Relaxed structures from a DFT study of an N vacancy near the interface of SiO2 on Si3N4

They can include metastable forms and reference structures, such as a clean host or a free molecule. Learned potentials proposed many of the starting structures, and made any amorphous part.

A periodic cell (H11N80O75Si97, charge -3), relaxed in r2SCAN:
263
Lattice="11.3 0 0 0 11.3 0 0.0291 0.0511 25.4063" pbc="T T T"
O 6.311 10.073 0.091
Si 6.883 8.557 0.223
N 1.781 6.425 0.316
Si 3.23 9.658 0.293
O 10.521 10.538 0.304
O 8.993 5.899 0.363
N 10.722 7.821 0.41
Si 9.657 2.207 0.679
O 5.014 5.861 0.754
N 4.201 8.29 0.78
O 11.114 2.906 0.878
N 1.692 9.205 0.873
Si 1.178 1.969 1.033
N 3.802 11.071 1.042
Si 6.15 4.748 1.08
Si 5.538 10.855 1.246
N 8.339 3.062 1.28
Si 3.493 3.804 1.318
Si 10.018 6.584 1.426
N 6.305 0.989 1.543
O 2.579 2.5 1.626
N 5.11 3.457 1.666
N 9.287 0.818 1.799
N 6.656 7.885 1.791
Si 10.65 11.077 1.877
N 11.206 5.466 1.988
Si 1.529 6.094 1.954
Si 7.798 1.549 2.052
N 0.693 0.838 2.179
N 2.727 4.952 2.302
Si 5.057 8.331 2.349
N 7.13 5.235 2.427
Si 1.34 9.112 2.596
Si 5.531 2.095 2.671
N 5.243 9.97 2.742
Si 8.057 3.843 2.808
N 11.014 9.713 2.836
Si 3.785 10.917 2.843
N 9.177 7.086 2.903
Si 7.424 6.884 2.971
H 10.29 9.021 2.994
N 1.53 7.463 3.085
N 7.084 2.486 3.375
N 4.354 1.131 3.506
Si 11.001 4.59 3.472
H 3.696 6.764 3.453
N 2.416 10.115 3.501
N 0.905 3.398 3.699
N 9.499 3.829 3.746
N 4.437 7.417 3.66
Si 0.718 1.672 3.806
Si 2.442 4.215 3.828
H 9.749 1.877 4.145
N 10.481 1.245 4.431
N 3.654 3.438 4.639
N 11.204 5.968 4.629
Si 9.711 6.72 4.567
N 6.855 7.384 4.564
N 1.992 1.109 4.803
Si 1.445 6.809 4.776
Si 3.568 1.808 4.909
N 2.47 5.518 4.852
N 8.484 5.569 5.131
Si 1.935 10.697 5.106
Si 5.264 7.171 5.165
H 7.403 2.459 5.256
Si 9.041 4.017 5.483
N 0.373 10.433 5.692
Si 10.319 0.326 5.823
N 9.305 7.81 5.845
Si 7.818 6.873 5.929
N 8.077 2.71 5.981
N 4.944 5.651 5.97
Si 3.472 4.702 6.091
N 1.895 7.692 6.199
N 3.13 10.159 6.235
H 5.63 10.711 6.232
N 8.943 10.713 6.3
H 10.956 4.895 6.365
N 4.215 1.532 6.466
N 5.095 8.276 6.538
N 10.227 4.248 6.64
Si 3.387 8.531 6.802
Si 9.334 9.119 6.919
Si 4.409 11.176 6.894
N 10.793 0.878 7.334
N 2.264 5.17 7.434
Si 5.831 5.277 7.415
N 7.042 6.581 7.402
Si 0.431 10.682 7.414
Si 4.368 2.991 7.461
Si 7.453 2.5 7.596
N 6.084 3.554 7.64
Si 1.856 6.776 7.751
N 7.725 9.177 7.751
Si 7.989 10.927 7.796
Si 6.352 8.156 7.859
N 10.812 9.318 7.95
N 6.811 0.902 7.951
N 1.677 0.263 8.218
N 0.625 3.16 8.292
Si 10.293 3.777 8.255
N 3.194 7.697 8.32
Si 0.537 1.508 8.51
N 8.939 2.733 8.525
N 4.345 10.932 8.596
Si 2.02 4.024 8.683
N 4.938 5.549 8.839
N 3.337 2.964 8.896
N 0.615 6.996 8.956
N 8.919 11.185 9.214
Si 5.677 0.511 9.332
Si 0.311 8.657 9.307
Si 4.309 7.003 9.441
N 5.625 8.138 9.465
Si 2.76 11.048 9.466
Si 9.403 1.5 9.646
H 5.2 4.882 9.555
N 10.24 4.89 9.558
N 1.766 9.581 9.864
N 11.061 1.355 10.047
H 9.363 4.925 10.056
N 1.708 4.83 10.189
Si 0.267 5.768 10.177
N 6.518 10.599 10.243
N 5.301 1.761 10.315
Si 3.719 2.182 10.437
Si 8.051 11.178 10.682
Si 5.861 9.16 10.823
N 10.914 8.777 10.874
N 8.367 1.585 10.993
N 3.84 6.505 11.036
H 8.808 7.142 10.968
Si 2.899 5.012 11.381
Si 1.166 9.379 11.455
Si 0.639 1.34 11.577
N 3.638 3.494 11.735
Si 9.984 7.621 11.711
N 11.153 6.314 11.803
N 4.444 9.202 11.901
O 6.985 8.74 11.97
Si 3.719 7.675 12.287
N 0.906 10.827 12.259
N 8.632 10.792 12.286
N 2.015 8.105 12.419
Si 8.923 1.226 12.543
N 10.523 1.732 12.731
O 2.203 5.49 12.797
Si 1.123 6.696 12.901
O 5.602 4.715 12.974
Si 7.36 9.967 13.006
N 6.013 11.08 13.069
Si 4.456 3.55 13.257
N 9.591 8.208 13.286
Si 4.534 10.269 13.3
H 10.094 9.078 13.445
O 3.218 11.173 13.565
O 7.879 1.701 13.724
O 5.245 2.243 13.746
N 4.636 7.065 13.746
Si 1.62 10.866 13.771
Si 5.983 5.973 13.903
O 7.446 6.746 13.892
Si 6.379 1.161 13.999
Si 11.307 1.999 14.166
O 1.057 3.224 14.289
O 0.752 6.955 14.486
Si 8.395 7.962 14.476
O 0.852 0.683 14.645
O 3.524 3.833 14.64
N 7.521 9.44 14.659
O 1.419 9.548 14.707
N 4.785 9.559 14.905
Si 4.453 7.931 15.22
O 10.208 2.286 15.319
O 6.172 5.204 15.342
Si 2.186 3.36 15.434
Si 1.456 8.105 15.399
O 6.317 0.522 15.522
Si 6.232 10.18 15.622
O 2.967 7.673 15.784
O 9.106 7.758 15.927
O 2.394 1.927 16.258
O 5.522 7.42 16.372
O 1.504 4.396 16.556
Si 6.271 6.016 16.719
Si 10.233 2.01 16.88
O 10.415 5.744 16.851
O 0.768 8.26 16.864
O 8.749 1.515 17.225
Si 9.255 6.807 17.211
Si 1.678 0.909 17.344
O 0.069 0.956 17.314
O 6.15 9.939 17.256
O 7.756 6.174 17.368
Si 0.165 4.673 17.455
O 1.968 10.582 17.475
O 10.583 3.346 17.706
O 5.444 5.135 17.763
Si 1.201 9.26 18.067
O 4.687 2.764 18.337
Si 7.951 1.772 18.582
O 7.267 3.243 18.601
O 9.65 7.535 18.631
Si 5.826 10.744 18.619
O 2.258 1.557 18.728
Si 5.785 3.896 18.715
O 11.093 9.729 18.739
O 4.368 0.134 18.77
O 6.811 0.69 18.764
O 0.537 5.192 18.935
Si 3.823 1.626 19.103
O 2.062 8.384 19.178
Si 9.976 8.857 19.521
O 9.021 1.495 19.757
O 8.562 9.599 19.771
O 6.027 9.815 19.948
O 5.706 4.577 20.176
O 3.819 6.547 20.184
Si 0.719 4.982 20.518
Si 2.491 7.462 20.461
O 3.931 2.119 20.641
O 1.821 3.804 20.69
Si 7.37 9.82 20.861
O 1.32 6.434 20.978
O 10.599 8.726 21.031
Si 4.816 5.593 21.062
Si 8.954 0.967 21.279
O 10.645 4.53 21.313
Si 3.115 3.233 21.479
O 7.656 11.293 21.534
O 10.233 11.341 21.619
O 2.89 8.447 21.696
O 5.794 6.509 21.94
O 3.958 4.538 21.953
O 7.295 8.661 21.992
O 8.947 2.382 22.078
Si 10.839 9.928 22.128
O 1.119 10.234 22.349
Si 10.05 3.517 22.48
O 2.656 2.421 22.771
Si 6.824 7.349 22.856
O 11.295 2.623 22.966
Si 2.186 9.171 22.951
O 8.1 6.417 23.242
O 10.134 9.418 23.479
Si 1.413 2.884 23.667
O 9.373 4.3 23.724
O 1.446 4.567 23.717
O 1.268 8.112 23.77
O 3.672 6.493 23.974
O 3.227 9.777 24.04
Si 8.346 5.33 24.445
N 6.121 7.721 24.362
Si 2.53 5.457 24.566
H 9.542 1.775 24.712
O 1.52 1.809 24.871
O 6.939 4.715 25.002
Si 4.711 7.102 25.105
Si 9.97 9.221 25.078
O 3.345 4.192 25.162
O 8.447 8.835 25.298
Si 1.076 7.948 25.371

A periodic cell (H11N80O75Si97, charge -2, net moment 1 μB), relaxed in r2SCAN:
263
Lattice="11.3 0 0 0 11.3 0 0.0291 0.0511 25.4063" pbc="T T T"
O 6.323 10.105 0.11
Si 6.889 8.586 0.236
N 1.807 6.445 0.332
Si 3.235 9.692 0.303
O 10.525 10.557 0.317
O 9.009 5.899 0.361
N 10.734 7.835 0.415
Si 9.662 2.224 0.684
O 5.017 5.889 0.77
N 4.208 8.326 0.796
O 11.117 2.924 0.9
N 1.696 9.229 0.873
Si 1.182 1.987 1.042
Si 6.151 4.771 1.082
N 3.805 11.109 1.058
N 8.338 3.078 1.277
Si 3.499 3.816 1.327
Si 5.539 10.882 1.26
Si 10.03 6.591 1.418
N 6.302 1.014 1.572
O 2.585 2.513 1.638
N 5.114 3.482 1.695
N 9.293 0.841 1.816
N 6.656 7.921 1.809
Si 10.654 11.097 1.887
N 11.225 5.478 1.986
Si 1.547 6.108 1.965
Si 7.802 1.572 2.059
N 0.703 0.856 2.194
N 2.742 4.955 2.329
N 7.138 5.255 2.422
Si 5.058 8.371 2.366
Si 1.34 9.138 2.588
Si 5.54 2.122 2.698
Si 8.069 3.866 2.803
N 11.016 9.732 2.846
N 5.241 10.013 2.764
N 9.18 7.089 2.895
Si 3.787 10.973 2.861
Si 7.423 6.9 2.964
H 10.294 9.033 2.985
N 1.524 7.489 3.089
N 7.098 2.515 3.385
Si 11.018 4.589 3.456
H 3.673 6.821 3.464
N 2.415 10.147 3.487
N 4.348 1.197 3.569
N 0.922 3.404 3.717
N 9.524 3.825 3.727
N 4.436 7.447 3.673
Si 0.747 1.677 3.822
Si 2.442 4.229 3.859
H 9.766 1.846 4.144
N 10.514 1.245 4.451
Si 9.702 6.697 4.543
N 11.202 5.961 4.626
N 6.854 7.373 4.571
N 3.575 3.465 4.829
N 2.478 5.576 4.833
Si 1.42 6.838 4.767
N 2.004 1.111 4.851
Si 3.578 1.822 5.035
N 8.469 5.54 5.104
Si 1.934 10.69 5.09
H 7.495 2.397 5.187
Si 5.264 7.178 5.167
Si 9.067 4.005 5.46
N 0.387 10.4 5.696
Si 10.355 0.296 5.818
N 9.308 7.764 5.837
N 8.152 2.653 5.929
Si 7.816 6.839 5.922
N 4.921 5.658 6.001
Si 3.429 4.779 6.077
H 5.606 10.708 6.052
N 1.867 7.679 6.221
N 3.108 10.113 6.202
N 8.988 10.664 6.272
H 10.893 4.98 6.406
N 5.092 8.274 6.544
N 4.223 1.507 6.586
N 10.198 4.292 6.666
Si 3.376 8.504 6.805
Si 4.41 11.102 6.803
Si 9.349 9.069 6.894
N 10.81 0.826 7.353
N 2.252 5.128 7.417
Si 5.837 5.249 7.413
N 7.039 6.565 7.397
Si 0.445 10.628 7.419
Si 7.498 2.464 7.514
N 6.167 3.56 7.579
Si 1.84 6.746 7.747
N 7.739 9.152 7.737
Si 8.04 10.884 7.736
N 6.862 0.829 7.8
Si 6.354 8.143 7.849
Si 4.591 2.702 7.926
N 10.797 9.273 7.941
N 1.69 0.192 8.258
N 0.568 3.132 8.323
Si 10.259 3.77 8.262
N 3.193 7.643 8.313
Si 0.568 1.467 8.505
N 8.942 2.689 8.498
N 4.385 10.741 8.486
Si 1.948 4.027 8.687
N 3.196 2.978 8.933
N 4.962 5.522 8.858
N 0.57 6.92 8.932
Si 5.691 0.409 9.098
N 8.873 11.169 9.223
Si 0.262 8.573 9.288
Si 4.326 6.99 9.436
Si 2.799 10.856 9.449
N 5.204 1.938 9.507
N 5.633 8.143 9.467
Si 9.383 1.477 9.623
N 10.199 4.845 9.602
H 5.314 4.938 9.61
N 1.73 9.446 9.829
N 11.053 1.286 10.046
H 9.324 4.868 10.105
N 1.681 4.825 10.208
Si 0.228 5.733 10.204
N 6.411 10.705 10.285
Si 3.709 2.182 10.43
Si 7.989 11.211 10.677
Si 5.819 9.19 10.814
N 10.88 8.722 10.866
N 8.351 1.616 10.982
N 3.84 6.522 11.029
H 8.764 7.096 11.035
Si 2.919 5.03 11.362
Si 1.152 9.278 11.424
Si 0.443 1.046 11.581
N 3.747 3.566 11.709
Si 9.953 7.59 11.745
N 11.129 6.287 11.834
O 6.975 8.787 11.936
N 4.427 9.2 11.915
Si 3.72 7.665 12.299
N 0.861 10.737 12.26
N 8.592 10.817 12.271
N 2.001 8.077 12.432
Si 8.882 1.233 12.539
N 10.521 1.664 12.733
O 2.207 5.472 12.787
Si 1.114 6.659 12.919
O 5.674 4.736 12.997
Si 7.335 9.982 13.011
N 5.986 11.102 13.075
Si 4.489 3.607 13.26
N 9.589 8.231 13.303
Si 4.515 10.269 13.309
H 10.117 9.087 13.452
O 3.168 11.138 13.555
O 7.87 1.713 13.732
O 5.253 2.265 13.71
N 4.639 7.068 13.756
Si 1.591 10.799 13.79
Si 6.01 6.002 13.927
O 7.459 6.79 13.905
Si 6.362 1.176 14.019
Si 11.303 1.968 14.179
O 1.111 3.14 14.199
O 0.753 6.908 14.506
Si 8.401 7.999 14.505
O 0.808 0.625 14.628
O 3.534 3.85 14.632
O 1.376 9.492 14.707
N 7.508 9.47 14.662
N 4.772 9.568 14.912
Si 4.449 7.936 15.232
O 10.221 2.321 15.312
Si 2.191 3.342 15.398
O 6.196 5.232 15.363
Si 1.443 8.059 15.428
O 6.293 0.54 15.532
Si 6.214 10.195 15.64
O 2.966 7.661 15.791
O 9.107 7.8 15.955
O 2.389 1.907 16.218
O 5.524 7.44 16.38
O 1.455 4.369 16.486
Si 6.277 6.04 16.745
O 10.41 5.764 16.847
Si 10.225 2.028 16.882
O 0.768 8.244 16.889
O 8.74 1.529 17.205
Si 9.261 6.832 17.233
Si 1.68 0.915 17.338
O 0.071 0.977 17.293
O 6.138 9.952 17.265
Si 0.156 4.68 17.44
O 7.76 6.208 17.39
O 1.959 10.587 17.46
O 10.559 3.365 17.705
O 5.445 5.154 17.776
Si 1.204 9.267 18.079
O 4.691 2.782 18.341
Si 7.952 1.784 18.576
O 7.272 3.257 18.598
Si 5.821 10.76 18.632
O 2.262 1.581 18.706
Si 5.791 3.912 18.728
O 9.67 7.544 18.651
O 11.097 9.742 18.743
O 4.362 0.149 18.774
O 6.808 0.705 18.752
O 0.572 5.188 18.908
Si 3.824 1.645 19.107
O 2.08 8.408 19.183
Si 9.984 8.873 19.539
O 9.031 1.494 19.737
O 8.565 9.607 19.776
O 6.03 9.832 19.956
O 5.716 4.592 20.187
O 3.831 6.564 20.191
Si 0.731 4.995 20.502
Si 2.503 7.48 20.467
O 3.926 2.131 20.644
O 1.831 3.82 20.689
Si 7.374 9.837 20.869
O 1.323 6.452 20.957
O 10.611 8.747 21.044
Si 4.826 5.61 21.074
Si 8.965 0.983 21.269
O 10.653 4.547 21.293
Si 3.12 3.25 21.486
O 7.663 11.315 21.528
O 10.243 0.059 21.619
O 2.895 8.464 21.703
O 3.965 4.553 21.961
O 5.799 6.528 21.954
O 7.296 8.685 22.004
O 8.958 2.404 22.053
Si 10.848 9.95 22.139
O 1.127 10.254 22.363
Si 10.055 3.54 22.465
O 2.659 2.441 22.779
Si 6.826 7.374 22.868
O 11.299 2.653 22.966
Si 2.196 9.19 22.96
O 8.104 6.445 23.254
O 10.14 9.441 23.491
Si 1.415 2.908 23.672
O 9.367 4.316 23.707
O 1.456 4.59 23.731
O 1.282 8.124 23.776
O 3.685 6.516 23.986
O 3.235 9.801 24.051
Si 8.348 5.344 24.441
N 6.126 7.75 24.377
Si 2.546 5.477 24.574
H 9.558 1.789 24.718
O 1.518 1.835 24.879
O 6.937 4.737 25.004
Si 4.716 7.132 25.121
Si 9.979 9.239 25.087
O 3.36 4.212 25.174
O 8.457 8.851 25.32
Si 1.089 7.963 25.376

A periodic cell (H11N80O75Si97, charge +2, net moment 1 μB), relaxed in r2SCAN:
263
Lattice="11.3 0 0 0 11.3 0 0.0291 0.0511 25.4063" pbc="T T T"
O 6.327 10.139 0.118
Si 6.892 8.618 0.226
N 1.824 6.477 0.316
Si 3.233 9.737 0.281
O 10.523 10.585 0.322
O 9.007 5.905 0.371
N 10.745 7.868 0.42
Si 9.665 2.255 0.676
O 5.002 5.933 0.793
N 4.207 8.372 0.798
O 11.111 2.955 0.946
N 1.695 9.273 0.859
Si 1.178 2.018 1.046
Si 6.138 4.812 1.072
N 3.798 11.153 1.066
N 8.325 3.092 1.266
Si 3.503 3.832 1.298
Si 5.535 10.915 1.254
Si 10.037 6.618 1.389
N 6.292 1.041 1.595
O 2.581 2.544 1.662
N 5.109 3.519 1.713
N 9.299 0.875 1.845
N 6.651 7.967 1.823
Si 1.56 6.136 1.932
Si 10.647 11.12 1.874
N 11.239 5.512 1.976
Si 7.802 1.592 2.053
N 0.701 0.885 2.217
N 2.751 4.972 2.319
N 7.13 5.282 2.427
Si 5.053 8.422 2.35
Si 1.329 9.189 2.551
Si 5.547 2.163 2.695
Si 8.063 3.891 2.77
N 5.229 10.06 2.783
Si 3.78 11.018 2.848
Si 7.426 6.924 2.93
N 9.181 7.095 2.9
H 10.301 9.05 2.929
N 11.012 9.773 2.866
N 1.509 7.542 3.058
N 7.104 2.545 3.398
Si 11.017 4.607 3.411
H 3.671 6.877 3.464
N 2.412 10.181 3.496
N 4.327 1.266 3.603
N 0.918 3.427 3.732
N 9.528 3.844 3.697
N 4.434 7.5 3.688
Si 0.738 1.7 3.812
Si 2.42 4.247 3.824
H 9.727 1.716 4.021
N 10.513 1.295 4.489
Si 9.695 6.696 4.526
N 11.2 5.978 4.629
N 6.876 7.349 4.586
N 2.449 5.665 4.726
Si 1.369 6.91 4.691
N 1.982 1.139 4.904
Si 3.546 1.862 5.048
N 3.474 3.524 4.978
H 7.484 2.431 5.135
Si 5.288 7.212 5.139
Si 1.931 10.711 5.069
N 8.505 5.517 5.161
Si 9.107 3.972 5.412
N 0.389 10.404 5.71
Si 10.348 0.308 5.803
N 8.128 2.663 5.912
Si 3.338 4.978 5.942
Si 7.832 6.813 5.926
N 9.31 7.758 5.854
N 4.882 5.684 6.035
H 5.655 10.697 6.128
N 1.879 7.682 6.201
N 3.103 10.127 6.235
H 10.995 4.855 6.297
N 8.995 10.669 6.296
N 5.117 8.292 6.547
N 4.221 1.502 6.628
N 10.302 4.172 6.592
Si 3.394 8.486 6.756
Si 4.42 11.091 6.79
Si 9.342 9.057 6.888
N 10.804 0.822 7.37
N 2.3 5.128 7.375
Si 5.826 5.27 7.416
N 7.042 6.545 7.411
Si 0.416 10.62 7.403
Si 7.506 2.471 7.475
N 6.095 3.529 7.575
Si 1.855 6.767 7.717
N 6.856 0.831 7.84
N 7.753 9.153 7.771
Si 8.06 10.878 7.752
Si 6.373 8.13 7.853
Si 4.718 2.523 7.97
N 10.806 9.28 7.977
Si 10.3 3.768 8.209
N 1.685 0.197 8.272
N 3.213 7.648 8.293
N 0.622 3.102 8.37
Si 0.548 1.45 8.507
N 8.935 2.726 8.483
N 4.385 10.76 8.536
Si 1.99 4.038 8.644
N 3.323 3.051 8.871
N 4.952 5.508 8.863
N 0.616 6.934 8.941
Si 5.76 0.342 9.149
Si 2.8 10.681 9.219
N 8.884 11.209 9.242
Si 0.276 8.569 9.299
Si 4.335 6.994 9.429
N 5.646 8.135 9.472
Si 9.33 1.535 9.63
N 5.259 1.866 9.605
N 10.252 4.829 9.559
H 5.408 5.018 9.627
H 9.328 5.059 9.9
N 1.834 9.432 9.852
N 11.05 1.272 10.087
N 1.727 4.814 10.167
Si 0.26 5.724 10.192
N 6.46 10.651 10.301
Si 3.873 2.449 10.376
Si 8.017 11.204 10.708
Si 5.871 9.135 10.849
N 10.964 8.76 10.899
N 8.329 1.635 11.006
N 3.869 6.503 11.027
H 8.835 7.161 10.971
Si 2.926 5.056 11.348
Si 1.253 9.23 11.446
Si 0.013 0.699 11.613
N 3.724 3.511 11.71
N 11.172 6.297 11.804
Si 9.994 7.605 11.759
N 4.455 9.188 11.901
O 7.037 8.77 11.951
N 0.998 10.778 12.212
Si 3.781 7.639 12.322
N 8.621 10.842 12.298
N 2.054 8.043 12.421
Si 8.801 1.274 12.591
N 10.487 1.611 12.773
O 2.219 5.431 12.769
Si 1.139 6.636 12.93
O 5.612 4.708 12.979
Si 7.378 9.953 13.058
N 6.027 11.082 13.065
Si 4.484 3.573 13.336
N 9.59 8.21 13.309
Si 4.567 10.237 13.333
O 3.215 11.139 13.511
H 10.232 8.937 13.61
O 5.21 2.197 13.684
N 4.656 7.044 13.743
O 7.823 1.755 13.773
Si 1.662 10.796 13.834
Si 6.021 5.964 13.933
O 7.46 6.757 13.866
Si 6.338 1.139 14.065
Si 11.299 1.941 14.237
O 1.138 3.071 14.158
O 0.765 6.904 14.488
Si 8.398 7.943 14.529
O 0.781 0.57 14.604
O 3.506 3.823 14.632
O 1.42 9.444 14.639
N 7.514 9.431 14.687
N 4.785 9.534 14.906
Si 4.465 7.899 15.242
O 10.209 2.312 15.323
O 6.205 5.178 15.342
Si 2.166 3.299 15.43
Si 1.459 8.036 15.45
O 6.277 0.493 15.55
Si 6.215 10.147 15.7
O 2.979 7.617 15.773
O 9.124 7.75 15.948
O 2.362 1.856 16.201
O 5.57 7.398 16.333
O 1.426 4.337 16.464
Si 6.293 5.982 16.746
O 10.431 5.752 16.849
Si 10.199 2.016 16.918
O 0.767 8.254 16.873
O 8.707 1.529 17.191
O 0.055 0.96 17.27
Si 9.273 6.801 17.258
O 6.091 9.906 17.297
Si 1.662 0.893 17.379
O 7.775 6.159 17.366
O 1.945 10.571 17.45
Si 0.152 4.664 17.472
O 10.551 3.352 17.719
O 5.422 5.122 17.747
Si 1.191 9.259 18.102
O 4.657 2.771 18.341
Si 7.918 1.773 18.576
O 7.238 3.244 18.584
O 6.782 0.682 18.715
O 2.24 1.586 18.718
Si 5.76 3.896 18.737
O 9.662 7.535 18.654
O 11.074 9.732 18.728
Si 5.786 10.745 18.671
O 4.329 0.138 18.786
O 0.596 5.173 18.918
Si 3.806 1.639 19.133
O 2.074 8.395 19.174
Si 9.964 8.872 19.55
O 9.009 1.491 19.721
O 8.542 9.596 19.773
O 6.009 9.828 19.987
O 5.7 4.603 20.177
O 3.832 6.571 20.2
Si 0.739 4.999 20.525
Si 2.505 7.482 20.476
O 3.922 2.129 20.661
O 1.836 3.824 20.713
Si 7.367 9.844 20.883
O 1.322 6.461 20.966
O 10.608 8.761 21.044
Si 4.825 5.618 21.085
Si 8.952 0.996 21.263
O 10.653 4.559 21.3
Si 3.128 3.255 21.507
O 7.654 11.327 21.523
O 10.234 0.076 21.606
O 2.897 8.49 21.692
O 8.949 2.42 22.04
O 3.973 4.56 21.98
O 5.805 6.531 21.964
O 7.302 8.701 22.025
Si 10.844 9.975 22.129
O 1.123 10.286 22.357
Si 10.045 3.55 22.462
O 2.663 2.449 22.802
Si 6.83 7.386 22.867
Si 2.199 9.229 22.939
O 11.285 2.662 22.98
O 8.111 6.468 23.268
O 10.138 9.469 23.489
Si 1.405 2.92 23.664
O 9.357 4.313 23.722
O 1.45 4.605 23.737
O 1.291 8.158 23.766
O 3.694 6.545 23.98
O 3.237 9.838 24.041
Si 8.347 5.356 24.434
N 6.132 7.771 24.387
Si 2.555 5.497 24.543
H 9.586 1.789 24.723
O 1.505 1.861 24.895
O 6.929 4.769 25.015
Si 4.715 7.165 25.115
Si 9.978 9.267 25.075
O 3.375 4.236 25.159
Si 1.097 7.993 25.354
O 8.467 8.875 25.361
